Relaxed structures: BaSr2Sb2

In BaSr2Sb2, every Ba atom was replaced by Mg or Ca. Each began in the structure of BaSr2Sb2, and the atoms and the lattice relaxed within its symmetry.

BaSr2Sb2 (P-3m1), relaxed in LDA (VASP):
{"group": "P-3m1", "cell": {"a": 5.596, "c": 6.948}, "sites": [["Ba", "1a", 0, 0, 0], ["Sb", "2d", "1/3", "2/3", 0.7834], ["Sr", "2d", "1/3", "2/3", 0.3118]]}

BaSr2Sb2 (P-3m1), relaxed in vdW-DF3-opt1 (Quantum ESPRESSO):
{"group": "P-3m1", "cell": {"a": 5.63, "c": 7.109}, "sites": [["Ba", "1a", 0, 0, 0], ["Sb", "2d", "1/3", "2/3", 0.7808], ["Sr", "2d", "1/3", "2/3", 0.3154]]}

MgSr2Sb2 (P-3m1), unstable to distortion according to a learned potential, relaxed in LDA (VASP):
{"group": "P-3m1", "cell": {"a": 5.303, "c": 6.693}, "sites": [["Mg", "1a", 0, 0, 0], ["Sb", "2d", "1/3", "2/3", 0.7971], ["Sr", "2d", "1/3", "2/3", 0.2936]]}

MgSr2Sb2 (P-3m1), unstable to distortion according to a learned potential, relaxed in HSE06 (VASP):
{"group": "P-3m1", "cell": {"a": 5.39, "c": 6.89}, "sites": [["Mg", "1a", 0, 0, 0], ["Sb", "2d", "1/3", "2/3", 0.7995], ["Sr", "2d", "1/3", "2/3", 0.2961]]}

MgSr2Sb2 (P-3m1), unstable to distortion according to a learned potential, relaxed in r2SCAN0 (VASP):
{"group": "P-3m1", "cell": {"a": 5.377, "c": 6.888}, "sites": [["Mg", "1a", 0, 0, 0], ["Sb", "2d", "1/3", "2/3", 0.7981], ["Sr", "2d", "1/3", "2/3", 0.2953]]}

CaSr2Sb2 (P-3m1), relaxed in LDA (VASP):
{"group": "P-3m1", "cell": {"a": 5.387, "c": 6.828}, "sites": [["Ca", "1a", 0, 0, 0], ["Sb", "2d", "1/3", "2/3", 0.7974], ["Sr", "2d", "1/3", "2/3", 0.3078]]}

CaSr2Sb2 (P-3m1), relaxed in vdW-DF3-opt1 (Quantum ESPRESSO):
{"group": "P-3m1", "cell": {"a": 5.431, "c": 6.926}, "sites": [["Ca", "1a", 0, 0, 0], ["Sb", "2d", "1/3", "2/3", 0.7961], ["Sr", "2d", "1/3", "2/3", 0.3089]]}

CaSr2Sb2 (P-3m1), relaxed in HSE06 (VASP):
{"group": "P-3m1", "cell": {"a": 5.489, "c": 7.074}, "sites": [["Ca", "1a", 0, 0, 0], ["Sb", "2d", "1/3", "2/3", 0.7941], ["Sr", "2d", "1/3", "2/3", 0.3095]]}

CaSr2Sb2 (P-3m1), relaxed in r2SCAN0 (VASP):
{"group": "P-3m1", "cell": {"a": 5.477, "c": 7.086}, "sites": [["Ca", "1a", 0, 0, 0], ["Sb", "2d", "1/3", "2/3", 0.7923], ["Sr", "2d", "1/3", "2/3", 0.3094]]}
